Relaxed structures from a DFT study of H at the Σ7 (321)[-111] symmetric tilt grain boundary in fcc Cu

They can include metastable forms and reference structures, such as a clean host or a free molecule. Learned potentials proposed many of the starting structures, and made any amorphous part.

A periodic cell (Cu200H), relaxed in r2SCAN with the first 32 atoms held:
201
Lattice="8.2576 -3.8621 0 8.2576 7.7243 0 0 0 24.3917" pbc="T T T"
Cu 5.228 -0.902 0.662
Cu 3.164 2.96 0.662
Cu 9.357 2.96 0.662
Cu 7.293 6.822 0.662
Cu 3.298 0.558 1.048
Cu 9.491 0.558 1.048
Cu 7.427 4.42 1.048
Cu 13.62 4.42 1.048
Cu 9.492 -2.159 1.667
Cu 7.427 1.703 1.667
Cu 13.621 1.704 1.667
Cu 11.556 5.566 1.667
Cu 7.43 -0.774 1.836
Cu 5.365 3.088 1.836
Cu 11.559 3.088 1.836
Cu 9.494 6.95 1.836
Cu 4.968 -0.919 22.712
Cu 11.162 -0.919 22.712
Cu 9.097 2.943 22.712
Cu 15.29 2.943 22.712
Cu 6.919 -2.384 23.582
Cu 4.854 1.478 23.582
Cu 11.048 1.478 23.582
Cu 8.983 5.34 23.582
Cu 0.879 0.191 23.867
Cu 7.073 0.191 23.867
Cu 5.008 4.053 23.867
Cu 11.202 4.053 23.867
Cu 2.865 -1.233 23.986
Cu 9.059 -1.233 23.986
Cu 6.994 2.629 23.986
Cu 13.188 2.629 23.986
Cu 7.431 -3.18 2.497
Cu 5.367 0.683 2.498
Cu 11.56 0.682 2.498
Cu 9.496 4.544 2.497
Cu 5.386 -1.78 3.005
Cu 3.322 2.081 3.006
Cu 9.515 2.082 3.005
Cu 7.451 5.942 3.006
Cu 3.288 -0.414 3.414
Cu 9.482 -0.413 3.412
Cu 7.417 3.447 3.416
Cu 13.61 3.448 3.413
Cu 1.238 0.917 3.945
Cu 7.43 0.916 3.946
Cu 5.367 4.779 3.946
Cu 11.559 4.781 3.947
Cu 7.439 -1.533 4.375
Cu 5.375 2.329 4.38
Cu 11.571 2.33 4.373
Cu 9.506 6.19 4.377
Cu 5.359 -0.144 4.888
Cu 11.553 -0.145 4.887
Cu 9.49 3.718 4.888
Cu 15.683 3.717 4.885
Cu 3.303 1.227 5.367
Cu 9.495 1.23 5.363
Cu 7.433 5.091 5.367
Cu 13.624 5.091 5.364
Cu 3.299 -1.256 5.814
Cu 9.491 -1.257 5.804
Cu 7.428 2.604 5.813
Cu 13.624 2.606 5.809
Cu 1.238 0.106 6.309
Cu 7.43 0.108 6.311
Cu 5.368 3.971 6.312
Cu 11.562 3.973 6.309
Cu 7.42 -2.36 6.792
Cu 5.36 1.502 6.802
Cu 11.556 1.507 6.789
Cu 9.489 5.366 6.8
Cu 5.363 -0.965 7.262
Cu 3.299 2.898 7.261
Cu 9.495 2.899 7.261
Cu 7.433 6.762 7.262
Cu 9.497 0.393 7.739
Cu 13.627 4.253 7.749
Cu 3.298 0.388 7.757
Cu 7.432 4.253 7.75
Cu 9.475 -2.102 8.169
Cu 7.426 1.766 8.184
Cu 13.622 1.768 8.179
Cu 11.552 5.625 8.183
Cu 7.423 -0.725 8.706
Cu 5.372 3.136 8.713
Cu 11.563 3.143 8.702
Cu 9.499 6.999 8.716
Cu 7.407 -3.158 9.249
Cu 11.547 0.72 9.222
Cu 9.47 4.563 9.245
Cu 5.338 0.698 9.252
Cu 5.373 -1.776 9.595
Cu 3.323 2.088 9.581
Cu 9.512 2.095 9.601
Cu 7.441 5.958 9.597
Cu 3.298 -0.522 10.138
Cu 9.46 -0.465 10.092
Cu 7.43 3.369 10.123
Cu 13.613 3.36 10.127
Cu 1.212 0.908 10.527
Cu 7.416 0.923 10.516
Cu 5.354 4.782 10.514
Cu 11.54 4.768 10.518
H 10.584 -1.501 10.989
Cu 7.522 -1.476 11.405
Cu 5.507 2.39 11.406
Cu 11.655 2.378 11.389
Cu 9.593 6.247 11.394
Cu 5.33 -0.199 11.667
Cu 11.532 -0.163 11.68
Cu 9.438 3.677 11.674
Cu 15.63 3.674 11.674
Cu 3.376 1.212 11.816
Cu 9.506 1.237 11.801
Cu 7.45 5.096 11.79
Cu 13.636 5.09 11.788
Cu 9.207 -2.973 12.886
Cu 7.162 0.905 12.864
Cu 5.105 4.768 12.862
Cu 11.289 4.754 12.862
Cu 2.886 -0.571 13.25
Cu 13.225 3.304 13.25
Cu 9.078 -0.548 13.283
Cu 7.042 3.311 13.257
Cu 4.958 -1.706 13.865
Cu 2.888 2.153 13.887
Cu 9.096 2.158 13.876
Cu 7.032 6.023 13.867
Cu 7.017 -3.088 14.045
Cu 4.951 0.773 14.023
Cu 11.155 0.771 14.04
Cu 9.094 4.639 14.037
Cu 7.013 -0.68 14.706
Cu 4.956 3.179 14.694
Cu 11.156 3.179 14.705
Cu 9.086 7.037 14.717
Cu 9.061 -2.082 15.22
Cu 6.999 1.781 15.208
Cu 13.199 1.782 15.209
Cu 11.132 5.64 15.211
Cu 2.906 0.41 15.621
Cu 9.099 0.417 15.629
Cu 7.037 4.277 15.617
Cu 13.23 4.277 15.619
Cu 4.955 -0.917 16.148
Cu 11.15 -0.915 16.157
Cu 9.087 2.947 16.152
Cu 15.279 2.946 16.152
Cu 7.01 -2.328 16.586
Cu 4.947 1.532 16.575
Cu 11.143 1.534 16.581
Cu 9.077 5.393 16.585
Cu 0.834 0.144 17.098
Cu 7.027 0.145 17.093
Cu 4.965 4.005 17.087
Cu 11.158 4.006 17.093
Cu 2.892 -1.229 17.572
Cu 9.085 -1.227 17.576
Cu 7.021 2.634 17.57
Cu 13.215 2.634 17.571
Cu 2.897 1.257 18.015
Cu 9.09 1.258 18.017
Cu 7.025 5.119 18.014
Cu 13.217 5.119 18.015
Cu 4.956 -0.108 18.514
Cu 11.151 -0.107 18.519
Cu 9.086 3.753 18.518
Cu 15.278 3.754 18.519
Cu 7.028 -1.502 19.005
Cu 4.965 2.359 18.999
Cu 11.158 2.36 19.002
Cu 9.092 6.221 19.004
Cu 9.089 -2.898 19.467
Cu 7.024 0.965 19.464
Cu 13.218 0.964 19.463
Cu 11.153 4.827 19.466
Cu 2.893 -0.39 19.955
Cu 9.086 -0.389 19.956
Cu 7.022 3.473 19.954
Cu 13.215 3.473 19.955
Cu 4.965 -1.764 20.385
Cu 2.902 2.098 20.385
Cu 9.095 2.097 20.386
Cu 7.03 5.959 20.385
Cu 7.019 -3.135 20.914
Cu 4.955 0.727 20.912
Cu 11.149 0.727 20.914
Cu 9.084 4.589 20.914
Cu 7.047 -0.7 21.449
Cu 4.982 3.162 21.447
Cu 11.176 3.162 21.448
Cu 9.111 7.024 21.449
Cu 9.076 -2.094 21.797
Cu 7.011 1.768 21.796
Cu 13.205 1.768 21.795
Cu 11.141 5.63 21.796
Cu 2.899 0.501 22.33
Cu 9.093 0.501 22.331
Cu 7.028 4.363 22.331
Cu 13.221 4.363 22.33

A periodic cell (Cu200H), relaxed in r2SCAN with the first 32 atoms held:
201
Lattice="8.2576 -3.8621 0 8.2576 7.7243 0 0 0 24.3917" pbc="T T T"
Cu 5.228 -0.902 0.662
Cu 3.164 2.96 0.662
Cu 9.357 2.96 0.662
Cu 7.293 6.822 0.662
Cu 3.298 0.558 1.048
Cu 9.491 0.558 1.048
Cu 7.427 4.42 1.048
Cu 13.62 4.42 1.048
Cu 9.492 -2.159 1.667
Cu 7.427 1.703 1.667
Cu 13.621 1.704 1.667
Cu 11.556 5.566 1.667
Cu 7.43 -0.774 1.836
Cu 5.365 3.088 1.836
Cu 11.559 3.088 1.836
Cu 9.494 6.95 1.836
Cu 4.968 -0.919 22.712
Cu 11.162 -0.919 22.712
Cu 9.097 2.943 22.712
Cu 15.29 2.943 22.712
Cu 6.919 -2.384 23.582
Cu 4.854 1.478 23.582
Cu 11.048 1.478 23.582
Cu 8.983 5.34 23.582
Cu 0.879 0.191 23.867
Cu 7.073 0.191 23.867
Cu 5.008 4.053 23.867
Cu 11.202 4.053 23.867
Cu 2.865 -1.233 23.986
Cu 9.059 -1.233 23.986
Cu 6.994 2.629 23.986
Cu 13.188 2.629 23.986
Cu 7.43 -3.18 2.498
Cu 5.366 0.682 2.498
Cu 11.559 0.682 2.498
Cu 9.495 4.544 2.498
Cu 5.385 -1.782 3.006
Cu 3.321 2.08 3.006
Cu 9.514 2.081 3.006
Cu 7.449 5.942 3.006
Cu 3.286 -0.415 3.414
Cu 9.48 -0.415 3.414
Cu 7.415 3.447 3.414
Cu 13.608 3.447 3.414
Cu 1.235 0.916 3.946
Cu 7.428 0.916 3.947
Cu 5.364 4.778 3.947
Cu 11.557 4.778 3.947
Cu 7.437 -1.534 4.377
Cu 5.373 2.328 4.378
Cu 11.566 2.328 4.378
Cu 9.502 6.19 4.377
Cu 5.356 -0.145 4.886
Cu 11.55 -0.146 4.887
Cu 9.485 3.717 4.886
Cu 15.678 3.716 4.886
Cu 3.298 1.227 5.367
Cu 9.492 1.227 5.366
Cu 7.427 5.089 5.366
Cu 13.62 5.089 5.366
Cu 3.294 -1.259 5.81
Cu 9.487 -1.259 5.811
Cu 7.423 2.604 5.811
Cu 13.616 2.603 5.81
Cu 1.233 0.107 6.312
Cu 7.426 0.107 6.312
Cu 5.361 3.97 6.313
Cu 11.554 3.969 6.313
Cu 7.418 -2.361 6.797
Cu 5.354 1.502 6.798
Cu 11.547 1.502 6.798
Cu 9.482 5.363 6.798
Cu 5.358 -0.966 7.259
Cu 3.293 2.896 7.261
Cu 9.487 2.897 7.259
Cu 7.423 6.758 7.26
Cu 9.488 0.389 7.749
Cu 3.295 0.388 7.751
Cu 7.424 4.251 7.751
Cu 13.616 4.25 7.751
Cu 9.48 -2.1 8.18
Cu 7.415 1.764 8.182
Cu 13.609 1.765 8.182
Cu 11.544 5.626 8.181
Cu 7.425 -0.728 8.708
Cu 5.36 3.134 8.71
Cu 11.552 3.134 8.712
Cu 9.49 6.997 8.711
Cu 7.396 -3.164 9.242
Cu 5.334 0.698 9.242
Cu 11.527 0.7 9.243
Cu 9.461 4.562 9.245
Cu 5.367 -1.768 9.592
Cu 3.305 2.091 9.594
Cu 9.495 2.094 9.59
Cu 7.432 5.957 9.593
Cu 3.286 -0.5 10.129
Cu 9.48 -0.505 10.122
Cu 7.415 3.362 10.127
Cu 13.604 3.362 10.13
Cu 1.215 0.919 10.511
Cu 7.41 0.917 10.511
Cu 5.348 4.782 10.509
Cu 11.538 4.782 10.508
Cu 7.516 -1.484 11.364
Cu 5.458 2.378 11.371
Cu 11.653 2.383 11.4
Cu 9.587 6.246 11.385
Cu 5.305 -0.188 11.668
Cu 11.509 -0.193 11.654
Cu 9.438 3.669 11.666
Cu 15.621 3.673 11.665
Cu 3.315 1.234 11.788
Cu 9.513 1.223 11.776
Cu 7.449 5.098 11.784
Cu 13.636 5.101 11.784
Cu 11.287 4.771 12.848
Cu 0.959 0.885 12.851
Cu 7.15 0.904 12.854
Cu 13.356 0.912 12.851
Cu 2.895 -0.558 13.242
Cu 9.069 -0.583 13.212
Cu 7.005 3.309 13.234
Cu 13.223 3.31 13.238
Cu 9.054 2.196 13.823
Cu 4.959 -1.698 13.862
Cu 2.882 2.162 13.863
Cu 7.03 6.039 13.855
Cu 7.022 -3.078 14.028
Cu 4.946 0.78 14.027
Cu 11.162 0.772 13.966
Cu 9.084 4.67 14.007
Cu 7.014 -0.677 14.693
Cu 4.941 3.189 14.696
Cu 11.176 3.212 14.689
Cu 9.088 7.053 14.703
H 10.188 1.779 15.12
Cu 9.065 -2.079 15.2
Cu 6.979 1.786 15.2
Cu 13.219 1.784 15.203
Cu 11.132 5.647 15.205
Cu 2.91 0.413 15.613
Cu 9.078 0.39 15.608
Cu 7.045 4.278 15.599
Cu 13.238 4.281 15.615
Cu 4.96 -0.915 16.147
Cu 15.29 2.95 16.145
Cu 11.154 -0.932 16.155
Cu 9.076 2.963 16.156
Cu 7.016 -2.326 16.577
Cu 4.946 1.532 16.58
Cu 11.176 1.526 16.622
Cu 9.085 5.399 16.575
Cu 0.842 0.148 17.09
Cu 7.032 0.148 17.088
Cu 4.976 4.003 17.085
Cu 11.17 4.021 17.1
Cu 2.899 -1.222 17.571
Cu 9.091 -1.227 17.569
Cu 7.026 2.634 17.565
Cu 13.227 2.64 17.568
Cu 2.901 1.254 18.02
Cu 9.09 1.254 18.025
Cu 7.033 5.12 18.007
Cu 13.229 5.126 18.016
Cu 4.964 -0.107 18.516
Cu 11.154 -0.112 18.52
Cu 9.094 3.753 18.515
Cu 15.286 3.756 18.513
Cu 7.036 -1.5 19.002
Cu 4.971 2.36 19.001
Cu 11.162 2.364 19.006
Cu 9.099 6.223 18.999
Cu 9.093 -2.896 19.463
Cu 7.027 0.965 19.467
Cu 13.223 0.966 19.461
Cu 11.159 4.832 19.469
Cu 2.898 -0.389 19.956
Cu 9.09 -0.391 19.959
Cu 7.026 3.473 19.951
Cu 13.221 3.475 19.953
Cu 4.971 -1.762 20.386
Cu 2.906 2.098 20.385
Cu 9.097 2.098 20.389
Cu 7.034 5.96 20.381
Cu 7.023 -3.135 20.912
Cu 4.957 0.728 20.914
Cu 11.152 0.728 20.915
Cu 9.087 4.589 20.91
Cu 7.049 -0.7 21.45
Cu 4.984 3.163 21.446
Cu 11.178 3.162 21.448
Cu 9.114 7.024 21.446
Cu 9.078 -2.095 21.797
Cu 7.012 1.769 21.796
Cu 13.209 1.77 21.794
Cu 11.142 5.631 21.798
Cu 2.9 0.501 22.331
Cu 9.093 0.501 22.332
Cu 7.029 4.362 22.328
Cu 13.223 4.363 22.33

A periodic cell (Cu200H), relaxed in r2SCAN with the first 32 atoms held:
201
Lattice="8.2576 -3.8621 0 8.2576 7.7243 0 0 0 24.3917" pbc="T T T"
Cu 5.228 -0.902 0.662
Cu 3.164 2.96 0.662
Cu 9.357 2.96 0.662
Cu 7.293 6.822 0.662
Cu 3.298 0.558 1.048
Cu 9.491 0.558 1.048
Cu 7.427 4.42 1.048
Cu 13.62 4.42 1.048
Cu 9.492 -2.159 1.667
Cu 7.427 1.703 1.667
Cu 13.621 1.704 1.667
Cu 11.556 5.566 1.667
Cu 7.43 -0.774 1.836
Cu 5.365 3.088 1.836
Cu 11.559 3.088 1.836
Cu 9.494 6.95 1.836
Cu 4.968 -0.919 22.712
Cu 11.162 -0.919 22.712
Cu 9.097 2.943 22.712
Cu 15.29 2.943 22.712
Cu 6.919 -2.384 23.582
Cu 4.854 1.478 23.582
Cu 11.048 1.478 23.582
Cu 8.983 5.34 23.582
Cu 0.879 0.191 23.867
Cu 7.073 0.191 23.867
Cu 5.008 4.053 23.867
Cu 11.202 4.053 23.867
Cu 2.865 -1.233 23.986
Cu 9.059 -1.233 23.986
Cu 6.994 2.629 23.986
Cu 13.188 2.629 23.986
Cu 7.429 -3.179 2.496
Cu 5.364 0.683 2.497
Cu 11.558 0.682 2.498
Cu 9.492 4.546 2.497
Cu 5.381 -1.78 3.005
Cu 3.318 2.081 3.008
Cu 9.512 2.081 3.004
Cu 7.447 5.942 3.006
Cu 3.282 -0.413 3.415
Cu 9.477 -0.414 3.416
Cu 7.412 3.448 3.415
Cu 13.605 3.448 3.413
Cu 1.231 0.918 3.949
Cu 7.425 0.919 3.947
Cu 5.359 4.778 3.947
Cu 11.551 4.78 3.946
Cu 7.432 -1.532 4.373
Cu 5.369 2.329 4.379
Cu 11.563 2.33 4.376
Cu 9.497 6.193 4.378
Cu 5.351 -0.143 4.886
Cu 11.544 -0.144 4.889
Cu 9.479 3.718 4.884
Cu 15.672 3.717 4.884
Cu 3.292 1.229 5.371
Cu 9.488 1.232 5.364
Cu 7.419 5.091 5.368
Cu 13.611 5.09 5.362
Cu 3.286 -1.255 5.813
Cu 9.479 -1.255 5.815
Cu 7.417 2.606 5.813
Cu 13.611 2.605 5.812
Cu 1.222 0.108 6.317
Cu 7.419 0.111 6.31
Cu 5.354 3.97 6.315
Cu 11.548 3.971 6.311
Cu 7.405 -2.36 6.788
Cu 5.345 1.505 6.803
Cu 11.543 1.506 6.798
Cu 9.473 5.362 6.792
Cu 5.344 -0.964 7.258
Cu 3.286 2.9 7.268
Cu 9.48 2.901 7.26
Cu 7.413 6.758 7.264
Cu 9.485 0.4 7.746
Cu 13.604 4.253 7.75
Cu 3.285 0.39 7.761
Cu 7.415 4.254 7.753
Cu 9.48 -2.1 8.175
Cu 7.409 1.769 8.188
Cu 13.598 1.764 8.188
Cu 11.525 5.622 8.181
Cu 7.393 -0.702 8.69
Cu 5.356 3.14 8.715
Cu 11.541 3.134 8.713
Cu 9.479 6.982 8.708
Cu 7.357 -3.183 9.242
Cu 9.447 4.555 9.246
Cu 5.321 0.704 9.255
Cu 11.515 0.704 9.253
Cu 5.323 -1.765 9.585
Cu 3.307 2.101 9.602
Cu 9.482 2.092 9.599
Cu 7.423 5.958 9.606
H 8.316 -1.779 9.893
Cu 3.265 -0.5 10.139
Cu 9.483 -0.476 10.149
Cu 7.402 3.371 10.132
Cu 13.59 3.359 10.136
Cu 1.211 0.886 10.534
Cu 7.39 0.938 10.526
Cu 5.331 4.782 10.521
Cu 11.513 4.777 10.516
Cu 5.455 2.396 11.421
Cu 11.65 2.391 11.416
Cu 9.575 6.244 11.414
Cu 7.51 -1.447 11.584
Cu 5.298 -0.179 11.674
Cu 11.492 -0.181 11.686
Cu 9.427 3.681 11.678
Cu 15.608 3.663 11.705
Cu 3.309 1.242 11.789
Cu 9.5 1.25 11.796
Cu 7.431 5.091 11.794
Cu 13.616 5.1 11.774
Cu 0.981 0.9 12.885
Cu 7.173 0.894 12.869
Cu 5.103 4.758 12.867
Cu 11.294 4.755 12.863
Cu 2.92 -0.562 13.241
Cu 13.242 3.304 13.245
Cu 9.142 -0.538 13.278
Cu 7.047 3.297 13.252
Cu 4.983 -1.706 13.861
Cu 2.927 2.158 13.875
Cu 9.111 2.16 13.88
Cu 7.043 6.016 13.875
Cu 7.04 -3.089 14.044
Cu 4.975 0.771 14.044
Cu 9.102 4.636 14.042
Cu 11.176 0.778 14.055
Cu 7.047 -0.688 14.698
Cu 4.981 3.18 14.707
Cu 11.172 3.181 14.705
Cu 9.105 7.037 14.708
Cu 9.089 -2.081 15.219
Cu 7.02 1.777 15.212
Cu 13.216 1.784 15.212
Cu 11.151 5.643 15.206
Cu 2.924 0.411 15.616
Cu 9.118 0.417 15.631
Cu 7.055 4.274 15.621
Cu 13.248 4.277 15.616
Cu 4.976 -0.918 16.145
Cu 11.168 -0.916 16.153
Cu 9.103 2.946 16.156
Cu 15.297 2.946 16.152
Cu 7.029 -2.329 16.582
Cu 4.963 1.532 16.581
Cu 11.159 1.535 16.586
Cu 9.095 5.393 16.583
Cu 0.85 0.143 17.094
Cu 7.042 0.142 17.091
Cu 4.979 4.006 17.092
Cu 11.174 4.008 17.091
Cu 2.908 -1.228 17.569
Cu 9.1 -1.228 17.576
Cu 7.035 2.633 17.572
Cu 13.23 2.636 17.572
Cu 2.91 1.257 18.014
Cu 9.102 1.258 18.019
Cu 7.039 5.12 18.015
Cu 13.232 5.12 18.014
Cu 4.969 -0.109 18.514
Cu 11.162 -0.107 18.518
Cu 9.098 3.754 18.52
Cu 15.291 3.755 18.518
Cu 7.039 -1.503 19.003
Cu 4.975 2.36 19.002
Cu 11.169 2.361 19.004
Cu 9.105 6.222 19.003
Cu 9.099 -2.898 19.465
Cu 7.033 0.964 19.465
Cu 13.228 0.965 19.464
Cu 11.164 4.827 19.465
Cu 2.902 -0.39 19.954
Cu 9.095 -0.39 19.957
Cu 7.03 3.473 19.954
Cu 13.224 3.473 19.955
Cu 4.974 -1.764 20.384
Cu 2.909 2.098 20.384
Cu 9.102 2.097 20.387
Cu 7.038 5.96 20.385
Cu 7.026 -3.135 20.914
Cu 4.961 0.726 20.912
Cu 11.155 0.727 20.913
Cu 9.091 4.59 20.914
Cu 7.051 -0.7 21.45
Cu 4.987 3.161 21.449
Cu 11.18 3.162 21.449
Cu 9.116 7.024 21.449
Cu 9.081 -2.094 21.796
Cu 7.016 1.769 21.795
Cu 13.21 1.768 21.795
Cu 11.145 5.631 21.795
Cu 2.903 0.501 22.33
Cu 9.095 0.501 22.331
Cu 7.031 4.362 22.33
Cu 13.224 4.363 22.33

A periodic cell (Cu200H), relaxed in r2SCAN with the first 32 atoms held:
201
Lattice="8.2576 -3.8621 0 8.2576 7.7243 0 0 0 24.3917" pbc="T T T"
Cu 5.228 -0.902 0.662
Cu 3.164 2.96 0.662
Cu 9.357 2.96 0.662
Cu 7.293 6.822 0.662
Cu 3.298 0.558 1.048
Cu 9.491 0.558 1.048
Cu 7.427 4.42 1.048
Cu 13.62 4.42 1.048
Cu 9.492 -2.159 1.667
Cu 7.427 1.703 1.667
Cu 13.621 1.704 1.667
Cu 11.556 5.566 1.667
Cu 7.43 -0.774 1.836
Cu 5.365 3.088 1.836
Cu 11.559 3.088 1.836
Cu 9.494 6.95 1.836
Cu 4.968 -0.919 22.712
Cu 11.162 -0.919 22.712
Cu 9.097 2.943 22.712
Cu 15.29 2.943 22.712
Cu 6.919 -2.384 23.582
Cu 4.854 1.478 23.582
Cu 11.048 1.478 23.582
Cu 8.983 5.34 23.582
Cu 0.879 0.191 23.867
Cu 7.073 0.191 23.867
Cu 5.008 4.053 23.867
Cu 11.202 4.053 23.867
Cu 2.865 -1.233 23.986
Cu 9.059 -1.233 23.986
Cu 6.994 2.629 23.986
Cu 13.188 2.629 23.986
Cu 7.43 -3.18 2.498
Cu 5.366 0.683 2.497
Cu 11.559 0.681 2.498
Cu 9.493 4.545 2.497
Cu 5.384 -1.78 3.005
Cu 3.32 2.08 3.007
Cu 9.512 2.08 3.006
Cu 7.447 5.944 3.007
Cu 3.284 -0.413 3.414
Cu 9.478 -0.415 3.416
Cu 7.413 3.447 3.413
Cu 13.606 3.447 3.413
Cu 1.234 0.918 3.949
Cu 7.427 0.917 3.948
Cu 5.362 4.777 3.947
Cu 11.555 4.778 3.945
Cu 7.436 -1.533 4.379
Cu 5.37 2.328 4.38
Cu 11.563 2.327 4.377
Cu 9.499 6.191 4.376
Cu 5.353 -0.144 4.885
Cu 11.546 -0.145 4.889
Cu 9.482 3.717 4.885
Cu 15.676 3.718 4.889
Cu 3.297 1.228 5.371
Cu 9.489 1.227 5.37
Cu 7.424 5.088 5.364
Cu 13.617 5.088 5.361
Cu 3.288 -1.258 5.809
Cu 9.484 -1.257 5.815
Cu 7.42 2.605 5.809
Cu 13.611 2.601 5.81
Cu 1.231 0.11 6.316
Cu 7.422 0.11 6.316
Cu 5.358 3.967 6.314
Cu 11.55 3.97 6.309
Cu 7.412 -2.361 6.801
Cu 5.352 1.5 6.806
Cu 11.542 1.502 6.801
Cu 9.478 5.364 6.796
Cu 5.348 -0.969 7.25
Cu 3.289 2.899 7.265
Cu 9.485 2.9 7.261
Cu 7.417 6.754 7.257
Cu 13.61 4.245 7.742
Cu 7.419 4.253 7.749
Cu 3.291 0.388 7.759
Cu 9.484 0.391 7.762
Cu 9.474 -2.097 8.19
Cu 7.417 1.775 8.181
Cu 13.603 1.759 8.183
Cu 11.53 5.627 8.182
Cu 7.429 -0.73 8.704
Cu 5.358 3.135 8.72
Cu 11.547 3.137 8.711
Cu 9.476 6.996 8.71
Cu 7.39 -3.179 9.235
Cu 9.451 4.564 9.246
Cu 5.32 0.708 9.255
Cu 11.523 0.704 9.251
Cu 5.327 -1.802 9.579
Cu 3.301 2.095 9.596
Cu 9.495 2.1 9.601
Cu 7.423 5.95 9.596
Cu 3.252 -0.5 10.139
Cu 9.489 -0.504 10.146
Cu 7.404 3.368 10.132
Cu 13.6 3.361 10.122
H 6.379 -0.498 10.287
Cu 1.193 0.92 10.517
Cu 7.433 0.95 10.528
Cu 5.335 4.789 10.52
Cu 11.517 4.779 10.519
Cu 5.458 2.405 11.433
Cu 11.657 2.394 11.408
Cu 9.578 6.247 11.413
Cu 7.539 -1.489 11.494
Cu 5.27 -0.192 11.732
Cu 11.504 -0.177 11.681
Cu 9.428 3.678 11.678
Cu 15.624 3.675 11.67
Cu 3.302 1.25 11.783
Cu 9.519 1.242 11.796
Cu 7.434 5.101 11.789
Cu 13.617 5.072 11.792
Cu 0.974 0.902 12.863
Cu 7.171 0.916 12.881
Cu 5.104 4.762 12.867
Cu 11.289 4.758 12.866
Cu 2.919 -0.555 13.236
Cu 9.117 -0.548 13.256
Cu 7.047 3.313 13.257
Cu 13.227 3.295 13.264
Cu 4.974 -1.705 13.868
Cu 2.915 2.162 13.87
Cu 9.108 2.164 13.875
Cu 7.041 6.024 13.869
Cu 7.032 -3.085 14.029
Cu 11.167 0.778 14.045
Cu 9.098 4.638 14.046
Cu 4.972 0.776 14.054
Cu 7.037 -0.682 14.696
Cu 4.974 3.182 14.705
Cu 11.165 3.184 14.71
Cu 9.103 7.045 14.697
Cu 9.08 -2.08 15.209
Cu 7.017 1.787 15.219
Cu 13.21 1.781 15.216
Cu 11.145 5.648 15.208
Cu 2.918 0.415 15.616
Cu 9.112 0.417 15.62
Cu 7.049 4.281 15.622
Cu 13.243 4.28 15.62
Cu 15.293 2.949 16.148
Cu 4.969 -0.915 16.15
Cu 11.162 -0.915 16.15
Cu 9.098 2.949 16.154
Cu 7.024 -2.327 16.578
Cu 4.958 1.534 16.582
Cu 11.153 1.535 16.584
Cu 9.09 5.399 16.581
Cu 0.846 0.146 17.09
Cu 7.038 0.145 17.09
Cu 4.974 4.007 17.095
Cu 11.169 4.01 17.093
Cu 2.903 -1.225 17.57
Cu 9.096 -1.226 17.57
Cu 7.031 2.637 17.575
Cu 13.225 2.638 17.572
Cu 2.905 1.259 18.014
Cu 9.098 1.259 18.015
Cu 7.035 5.123 18.015
Cu 13.229 5.122 18.015
Cu 4.965 -0.106 18.517
Cu 11.158 -0.106 18.516
Cu 9.094 3.757 18.517
Cu 15.288 3.757 18.515
Cu 7.037 -1.501 19.001
Cu 4.971 2.36 19.003
Cu 11.165 2.362 19.002
Cu 9.101 6.224 19.003
Cu 9.096 -2.896 19.464
Cu 7.031 0.965 19.464
Cu 13.224 0.966 19.465
Cu 11.16 4.829 19.465
Cu 2.899 -0.388 19.954
Cu 9.092 -0.388 19.955
Cu 7.027 3.475 19.956
Cu 13.222 3.474 19.955
Cu 4.972 -1.763 20.384
Cu 2.906 2.099 20.384
Cu 9.1 2.099 20.385
Cu 7.036 5.961 20.384
Cu 7.024 -3.134 20.913
Cu 4.959 0.728 20.914
Cu 11.153 0.728 20.913
Cu 9.089 4.59 20.913
Cu 7.05 -0.7 21.448
Cu 4.985 3.163 21.448
Cu 11.179 3.163 21.448
Cu 9.114 7.024 21.449
Cu 9.08 -2.093 21.795
Cu 7.014 1.769 21.795
Cu 13.208 1.769 21.795
Cu 11.144 5.631 21.795
Cu 2.901 0.501 22.33
Cu 9.095 0.501 22.33
Cu 7.03 4.364 22.331
Cu 13.224 4.363 22.33
